Relaxed structures: amorphous Nb49Ge23La16Ti12 oxide

A learned potential made each cell by melting and quenching, and DFT then relaxed it at 0 K.

A cell of the glass, with its volume free (Ge7La5Nb15O67Ti4), relaxed in r2SCAN+rVV10:
98
Lattice="10.9914 0 0 0 10.9914 0 0 0 10.9914" pbc="T T T"
Ti 6.962 3.36 0.217
Ti 8.294 6.442 0.253
O 5.062 8.031 0.273
O 0.98 9.291 0.29
O 10.225 0.287 0.584
Nb 0.301 7.391 0.761
O 1.61 0.991 1.139
O 10.793 3.005 1.143
O 6.095 10.859 1.103
O 7.798 1.894 1.155
Nb 8.339 0.156 1.29
O 7.739 9.166 1.487
O 5.472 4.033 1.579
O 0.793 5.58 1.552
O 4.132 0.993 1.728
O 8.119 4.343 1.729
La 3.074 5.006 1.698
O 2.817 7.565 1.744
O 9.6 6.585 1.783
Nb 10.084 4.596 1.953
O 7.189 6.807 1.978
Nb 0.369 10.401 1.973
O 0.116 8.493 2.432
Nb 6.486 5.218 2.666
O 4.805 9.198 2.835
O 2.244 10.065 2.766
O 9.571 10.498 2.767
O 2.497 3.111 2.881
Nb 2.499 1.338 2.958
Ge 3.134 8.613 3.136
Nb 5.309 10.95 3.066
O 7.2 0.397 3.265
O 4.728 6.041 3.323
La 8.852 8.201 3.348
O 0.683 0.81 3.477
O 10.127 4.547 3.738
O 3.937 0.821 4.127
O 7.104 4.782 4.283
O 2.204 5.399 4.32
O 3.105 7.944 4.716
O 5.895 10.285 5.001
O 9.252 1.47 5.055
Nb 3.94 6.006 5.087
Nb 7.578 0.675 5.213
O 6.471 2.226 5.16
O 0.329 9.72 5.177
O 8.509 9.822 5.324
Ti 10.888 0.572 5.397
O 4.417 4.226 5.459
O 0.049 6.943 5.529
O 8.23 7.101 5.487
Ge 1.171 5.56 5.755
O 1.018 1.898 5.874
La 8.864 4.701 5.924
Ge 5.618 3.254 6.292
Ge 0.292 8.479 6.377
O 0.242 4.345 6.509
O 4.827 6.955 6.483
Ge 8.298 8.508 6.485
O 2.529 6.23 6.693
Ge 5.757 10.035 6.775
O 6.941 0.345 7.031
O 6.715 4.344 7.046
O 4.12 9.678 7.12
O 10.563 0.473 7.231
Ti 3.318 7.997 7.318
O 9.802 8.61 7.44
O 6.798 8.673 7.4
O 4.773 2.331 7.516
O 9.52 2.969 7.644
O 1.548 8.629 7.566
Nb 0.312 2.367 7.655
O 2.149 3.149 8.036
O 8.744 5.548 8.22
La 6.238 6.124 8.488
Nb 3.74 3.081 8.937
O 3.826 7.741 9.002
O 4.444 4.752 9.135
Ge 9.379 4.23 9.206
O 0.602 1.206 9.344
O 0.068 3.599 9.449
La 10.359 10.091 9.456
O 5.63 10.361 9.69
O 3.233 1.325 9.762
O 8.134 3.149 9.883
O 7.443 7.723 10.018
O 5.491 2.344 10.436
O 8.167 10.485 10.42
O 1.775 6.973 10.532
O 9.894 7.857 10.635
O 6.95 5.296 10.656
Nb 4.635 0.632 10.775
Nb 1.02 2.373 10.829
O 2.492 3.497 10.845
O 9.621 5.231 10.756
Nb 3.212 8.273 10.813
Nb 6.618 9.166 10.869
O 3.347 10.072 10.925

A cell of the glass, with its volume free (Ge7La5Nb15O67Ti4), relaxed in r2SCAN+rVV10:
98
Lattice="11.0462 0 0 0 11.0462 0 0 0 11.0462" pbc="T T T"
Nb 3.854 7.969 0.187
O 6.324 1.033 0.647
O 2.411 4.518 0.623
La 8.807 10.58 0.697
Nb 10.269 2.805 0.861
O 8.436 7.258 0.94
O 5 6.66 0.997
O 2.273 7.357 0.968
Nb 5.292 4.806 1.217
O 10.363 4.405 1.641
O 7.007 4.566 1.615
O 6.887 9.532 1.613
Nb 5.092 10.854 1.582
O 1.126 2.339 1.703
Nb 0.661 8.22 1.731
O 3.534 0.689 1.782
O 0.062 9.985 1.842
O 9.006 1.859 1.96
O 4.197 9.02 2.102
Nb 2.275 3.654 2.427
O 4.183 3.873 2.477
O 10.611 7.216 2.663
La 8.73 5.767 2.803
La 1.51 0.272 3.189
O 1.885 8.708 3.316
O 1.46 5.048 3.408
O 8.631 10.675 3.411
O 5.644 10.772 3.397
O 7.302 7.618 3.513
Nb 7.156 9.574 3.474
Ge 3.593 8.44 3.669
Nb 8.812 1.77 3.973
O 10.779 1.752 3.959
O 4.497 6.98 4.017
O 2.426 2.57 4.076
O 8.821 3.642 4.415
O 7 1.645 4.48
O 6.846 5.327 4.504
Ti 6.174 6.948 4.897
O 3.873 9.465 5.093
O 4.479 1.391 5.239
Ge 1.247 4.94 5.153
O 9.504 6.185 5.344
O 6.544 8.997 5.307
O 0.999 0.162 5.48
O 0.268 3.644 5.745
O 9.253 1.079 5.807
O 2.898 4.604 5.825
Nb 0.085 1.651 5.931
Nb 3.255 2.664 5.945
O 1.075 6.501 5.899
O 9.973 9.033 5.943
Nb 8.166 4.728 6.025
Ti 6.085 1.735 6.065
O 7.167 3.28 6.488
O 7.168 6.42 6.631
Nb 10.37 7.425 6.569
Nb 5.083 9.525 6.609
O 4.824 7.483 6.665
O 6.283 0.084 6.865
O 1.971 1.946 6.957
O 4.783 2.882 7.151
O 9.319 4.598 7.568
La 2.838 6.332 7.651
O 3.707 10.009 7.828
La 8.474 10.042 7.751
O 10.564 1.795 7.918
O 5.168 5.381 8.044
Ge 6.124 6.934 8.016
O 0.957 7.857 8.01
O 6.351 8.772 8.002
O 9.291 7.595 8.059
O 3.229 3.845 8.831
Ge 5.07 3.789 8.802
O 1.017 5.166 8.949
O 11.001 10.261 8.865
O 6.614 2.939 9.097
Ti 10.209 4.327 9.146
O 4.928 0.895 9.38
Nb 0.418 1.033 9.36
O 7.961 0.529 9.548
O 6.982 6.644 9.549
O 3.982 7.29 9.545
Ge 0.774 8.784 9.475
Ti 3.614 10.708 9.493
O 2.248 0.89 9.57
Ge 6.528 1.401 9.934
Ge 1.996 4.149 10.023
O 9.781 5.739 10.05
O 8.567 9.147 9.952
O 0.63 3.016 10.147
Nb 8.635 7.287 10.212
O 2.299 9.315 10.207
O 9.272 3.212 10.368
O 4.989 4.067 10.63
O 10.918 8.116 10.84
O 4.654 9.8 10.879
O 10.614 0.872 10.995

A cell of the glass, with its volume free (Ge7La5Nb15O67Ti4), relaxed in r2SCAN+rVV10:
98
Lattice="11.1266 0 0 0 11.1266 0 0 0 11.1266" pbc="T T T"
O 8.806 3.572 0.342
O 9.822 7.803 0.325
O 1.757 1.727 0.49
Ge 4.865 10.077 0.583
O 3.098 10.761 0.571
Nb 5.791 5.625 0.765
O 0.405 10.084 0.874
La 10.646 1.609 1.025
O 1.351 4.964 1.019
O 1.532 7.539 0.981
O 3.842 8.583 0.973
O 3.725 3.352 1.098
O 3.855 5.805 1.053
Ge 2.07 9.319 1.134
O 5.204 0.691 1.221
Nb 0.017 6.244 1.207
O 6.844 6.995 1.265
Nb 3.394 1.509 1.358
Ge 10.136 9.151 1.443
O 6.312 9.549 1.492
O 6.568 4.361 1.972
O 9.036 10.298 2.042
O 9.886 5.262 2.257
Ti 2.714 4.536 2.383
La 7.223 0.488 2.572
Nb 8.376 4.102 2.606
O 10.626 7.837 2.596
O 8.839 2.293 2.653
O 1.203 3.407 2.832
Ti 6.544 8.264 2.84
O 1.999 9.543 2.945
O 3.019 1.195 3.133
O 0.275 0.859 3.386
O 2.614 6.082 3.366
O 5.168 7.292 3.355
O 8.073 7.595 3.642
O 3.718 3.682 3.751
Ge 0.893 10.415 3.969
O 6.389 9.827 4.088
O 5.714 1.583 4.195
Ge 0.751 2.409 4.159
O 8.113 4.307 4.356
Nb 9.724 7.895 4.5
O 10.547 9.593 4.467
Nb 4 2.079 4.722
Nb 3.824 6.777 4.679
O 10.695 6.535 5.133
O 10.684 3.087 5.211
O 7.748 0.684 5.324
O 3.684 8.506 5.417
O 4.156 0.131 5.528
O 1.937 2.17 5.465
O 1.579 10.669 5.539
O 4.948 5.593 5.564
Nb 6.118 10.991 5.632
O 2.594 6.068 6.052
La 8.506 2.766 6.199
O 8.872 8.268 6.295
O 4.297 2.955 6.354
Ti 2.909 9.846 6.386
Ti 3.754 4.663 6.758
O 6.132 9.51 6.869
Nb 0.707 2.577 7.123
O 10.345 1.313 7.161
La 0.643 6.054 7.208
O 1.745 8.578 7.329
O 5.927 0.938 7.445
O 7.055 4.179 7.444
O 2.046 4.102 7.492
Nb 7.653 8.658 7.617
O 10.586 3.988 7.744
O 6.616 7.042 7.68
O 3.34 10.682 7.998
O 8.28 10.526 8.078
O 4.536 4.942 8.349
O 1.495 1.772 8.495
Nb 6.402 5.392 8.553
Nb 9.588 0.439 8.801
Nb 4.751 0.453 8.803
O 8.711 2.341 8.822
O 10.887 7.646 8.813
Ge 0.985 8.993 8.85
O 0.007 10.41 8.901
O 8.61 5.637 9.116
O 8.257 8.271 9.381
O 2.256 6.018 9.584
O 4.128 1.842 9.793
Nb 9.449 3.821 9.779
Ge 9.49 7.079 9.816
La 2.336 3.502 9.978
O 5.399 10.26 10.021
O 2.221 8.789 10.09
O 4.988 6.881 10.197
O 11.075 3.081 10.252
O 6.458 4.724 10.379
O 9.369 0.51 10.62
O 10.514 5.7 10.595
Nb 3.228 7.062 10.711

A cell of the glass, with its volume free (Ge8La5Nb15O67Ti3), relaxed in r2SCAN+rVV10:
98
Lattice="11.1635 0 0 0 11.1635 0 0 0 11.1635" pbc="T T T"
O 1.74 2.469 0.24
O 9.08 7.517 0.183
O 8.075 4.066 0.356
O 0.708 7.233 0.404
O 1.816 9.588 0.435
O 9.354 10.749 0.388
O 6.786 9.716 0.497
O 6.977 1.532 0.698
La 4.492 9.046 0.745
O 5.462 3.716 0.831
La 0.29 0.552 0.918
O 2.988 4.963 0.932
Ge 2.078 3.601 1.505
Ti 7.193 3.464 1.847
Nb 1.071 8.24 2.018
O 0.47 4.022 2.146
La 8.836 8.814 2.117
O 11.073 9.713 2.207
O 5.441 7.528 2.341
O 3.076 2.642 2.595
O 2.93 8.934 2.599
O 8.906 2.877 2.681
O 5.134 10.57 2.734
O 10.735 7.228 2.773
O 7.089 4.87 2.88
O 7.962 10.9 2.931
O 1.94 6.558 3.044
O 0.277 1.588 3.178
O 5.971 2.322 3.209
Ge 4.439 3.191 3.541
Nb 10.463 3.324 3.471
O 4.585 4.921 3.49
Nb 6.393 0.35 3.571
Nb 5.899 6.33 3.556
O 7.798 7.173 3.679
O 10.033 5.11 4.217
Ge 2.682 9.387 4.296
O 2.314 11.116 4.277
Nb 0.703 6.447 4.363
O 1.141 8.541 4.368
O 1.359 4.411 4.746
Ge 8.899 6.393 4.777
Nb 0.797 0.857 4.952
O 3.915 2.733 5.147
O 10.333 2.383 5.241
O 10.172 7.466 5.207
O 5.419 6.936 5.267
O 6.5 11.074 5.382
O 3.734 9.175 5.646
O 10.988 10.742 5.669
Nb 2.506 3.654 6.071
O 8.083 5.86 6.174
O 1.282 6.795 6.195
O 1.467 1.946 6.328
O 7.922 3.154 6.347
O 3.491 5.258 6.416
Ge 9.373 2.297 6.735
O 8.285 9.173 6.742
O 8.867 0.652 6.949
O 5.788 4.614 6.867
Ge 5.094 6.254 6.869
La 10.747 8.73 7.025
Nb 7.359 10.63 7.12
O 5.936 1.694 7.462
O 1.295 4.46 7.496
O 3.461 0.136 7.613
Nb 3.855 9.414 7.578
Ti 6.756 3.425 7.713
O 3.811 7.309 7.688
O 1.751 9.365 7.747
O 5.645 9.75 7.667
O 3.281 2.844 7.933
Nb 2.127 6.157 7.851
Ge 7.963 6.342 7.871
O 6.341 6.971 7.987
Ge 4.362 1.5 8.175
O 10.125 2.898 8.186
O 9.343 7.214 8.476
O 7.999 4.745 8.629
O 0.892 6.998 8.862
La 1.183 2.725 9.133
O 7.591 10.819 9.112
O 7.539 2.453 9.435
O 2.992 5.23 9.401
O 5.458 4.045 9.496
O 3.515 9.318 9.585
O 1.159 0.371 9.712
O 10.943 9.04 9.675
Nb 1.551 9.745 9.664
O 4.743 1.369 9.94
Nb 9.15 3.621 10.019
O 10.359 5.121 10.112
Nb 10.457 7.079 10.272
Ti 5.984 2.589 10.527
Nb 4.331 5.141 10.736
O 10.209 2.32 10.753
O 4.886 6.809 10.916
Nb 7.689 11.123 10.929

A cell of the glass, with its volume free (Ge7La5Nb15O67Ti4), relaxed in r2SCAN+rVV10:
98
Lattice="11.3108 0 0 0 11.3108 0 0 0 11.3108" pbc="T T T"
O 8.374 1.822 0.138
O 10.149 3.587 0.056
O 10.785 6.503 0.134
O 8.049 7.467 0.126
O 5.455 8.077 0.175
O 10.522 9.358 0.177
La 8.538 10.808 0.229
O 3.764 5.252 0.368
O 4.054 2.341 0.553
O 2.392 11.3 0.633
O 1.937 8.451 0.705
Nb 0.932 9.929 0.769
O 6.097 3.645 0.914
O 10.95 0.92 1.053
La 4.542 10.283 1.193
O 1.473 4.499 1.501
O 8.256 4.682 1.483
Ti 6.81 7.723 1.529
La 10.55 4.878 2.045
O 7.656 9.425 1.958
O 6.023 6.137 2.072
Nb 5.174 2.526 2.215
O 5.702 0.828 2.298
O 0.552 10.313 2.603
O 9.056 0.085 2.888
O 5.368 8.685 2.864
Nb 10.768 0.992 2.99
O 10.132 2.684 3.025
Ge 2.359 4.439 2.999
O 8.026 7.146 3.075
O 3.391 10.898 3.076
O 3.691 3.314 3.172
Nb 7.163 5.142 3.176
O 6.656 3.305 3.362
O 2.741 6.092 3.474
O 11.133 6.78 3.506
Ge 8.413 9.885 3.497
Ti 1.999 10.463 3.946
O 8.987 5.072 4.015
O 1.059 0.981 4.068
O 2.097 8.64 4.128
O 9.711 8.925 4.122
O 1.051 4.076 4.219
Ge 1.452 7.074 4.191
Ti 9.373 7.115 4.313
Ge 5.631 9.153 4.511
O 7.197 9.977 4.726
O 6.471 5.442 4.956
O 10.201 1.096 5.198
La 8.711 2.896 5.191
O 4.72 10.436 5.304
O 6.872 1.457 5.52
O 5.568 7.916 5.738
O 1.075 6.507 5.825
O 1.907 10.777 5.83
Ge 0.986 4.747 5.872
O 8.463 7.13 5.916
Nb 0.56 0.681 6.135
O 4.012 1.821 6.12
Ge 6.765 6.716 6.138
Nb 5.429 0.633 6.178
O 10.689 4.333 6.487
O 2.432 4.333 6.736
O 1.363 2.041 7.038
O 8.116 4.048 7.209
O 10.974 10.728 7.349
O 5.212 3.569 7.524
Nb 3.289 2.882 7.617
O 6.363 6.253 7.799
O 5.87 0.19 7.956
Nb 6.668 4.327 8.382
Nb 10.105 4.556 8.389
O 3.291 1.393 8.75
O 10.214 2.734 8.846
O 5.932 8.824 8.776
O 9.382 6.405 8.864
O 0.394 5.038 9.028
Nb 10.728 9.961 9.03
O 3.352 3.943 9.325
O 0.033 8.192 9.286
Ge 5.544 10.458 9.322
O 9.002 9.279 9.448
O 3.59 7.211 9.462
O 8.374 4.407 9.666
Nb 5.33 7.287 9.746
O 10.061 0.33 9.874
O 6.313 3.055 9.858
O 5.843 5.432 10.006
O 1.116 10.522 9.955
O 3.915 10.496 9.988
Ti 2.459 0.437 10.145
O 1.263 1.973 10.346
Nb 9.668 7.491 10.321
Nb 10.773 1.998 10.593
La 1.775 6.18 10.687
Nb 4.523 3.882 10.809
O 6.384 10.839 10.789
Nb 7.88 3.544 11.273

A cell of the glass, with its volume free (Ge7La5Nb17O70Ti3), relaxed in r2SCAN+rVV10:
102
Lattice="11.3794 0 0 0 11.3794 0 0 0 11.3794" pbc="T T T"
Nb 5.776 5.681 0.001
Nb 1.598 2.199 0.288
O 0.034 9.453 0.33
O 9.005 2.122 0.444
O 2.742 0.575 0.571
O 9.377 7.852 0.57
O 0.234 0.718 0.768
O 3.491 5.48 0.804
O 5.335 7.491 0.813
Nb 1.416 10.583 0.936
Nb 2.002 6.454 1.123
Ge 5.737 9.155 1.09
Ge 8.402 0.698 1.31
O 7.458 9.529 1.256
O 0.362 5.435 1.401
O 6.676 0.902 1.453
O 2.392 8.346 1.523
O 2.128 3.165 1.668
O 4.811 2.643 1.843
O 9.248 4.798 2.032
O 6.045 5.002 2.091
Ge 9.256 7.819 2.331
O 4.752 9.443 2.543
O 7.778 6.988 2.789
O 1.544 10.438 2.815
O 9.197 0.764 2.884
Ti 5.668 1.602 3.021
Ge 10.731 5.238 2.972
La 3.743 4.328 3.063
O 2.514 6.401 3.073
O 10.645 7.027 3.136
O 9.534 9.348 3.146
Nb 7.549 5.07 3.174
Nb 3.464 8.192 3.2
O 4.24 0.682 3.604
O 7.631 3.001 3.568
O 0.333 4.066 3.83
O 4.899 7.099 3.955
O 6.823 0.606 4.278
O 0.217 1.148 4.281
Nb 8.463 1.556 4.446
O 9.375 5.136 4.445
Ge 1.143 11.044 4.38
O 5.097 2.807 4.546
O 2.734 8.807 4.724
O 6.836 5.563 4.837
O 2.449 2.847 4.884
Nb 9.576 9.28 5.059
O 6.017 9.417 5.069
Nb 6.332 7.516 5.151
O 8.241 7.954 5.216
Nb 3.914 1.557 5.322
Nb 0.577 2.751 5.306
O 0.098 9.962 5.288
O 2.525 0.065 5.359
O 8.773 10.874 5.415
O 9.769 2.583 5.469
Ti 6.722 10.902 6.109
Nb 9.644 4.684 6.239
O 5.016 0.256 6.306
O 7.627 1.338 6.53
O 0.034 4.178 6.534
La 3.737 9.655 6.634
O 5.521 7.5 6.827
O 0.886 1.755 6.996
O 10.004 6.331 6.966
O 9.856 8.98 6.986
O 3.501 2.154 7.237
O 8.219 3.997 7.285
O 6.656 9.88 7.541
La 11.109 10.865 7.69
O 2.138 10.956 7.92
Nb 8.101 2.25 8.142
Ti 9.586 7.622 8.212
O 7.861 7.232 8.272
Nb 2.338 1.384 8.425
O 0.699 8.786 8.479
Nb 6.21 8.083 8.73
O 9.319 0.771 8.761
O 4.359 9.023 8.881
O 6.72 2.069 9.221
O 3.944 0.423 9.395
O 9.486 3.104 9.419
O 0.489 0.919 9.571
O 10.536 6.748 9.623
O 5.518 6.657 9.653
O 9.745 9.136 9.667
O 2.616 2.532 10.057
O 7.101 8.961 10.145
Ge 3.798 10.185 10.068
Nb 0.305 8.303 10.156
Nb 10.202 1.562 10.363
O 2.197 9.732 10.628
O 1.498 6.956 10.731
O 5.238 4.071 10.758
La 5.107 1.818 11.013
O 11.364 3.068 11.043
La 9.802 4.961 11.052
Ge 8.579 9.295 11.11
O 7.57 5.554 11.197
O 5.002 10.344 11.35
O 9.08 11.051 11.373
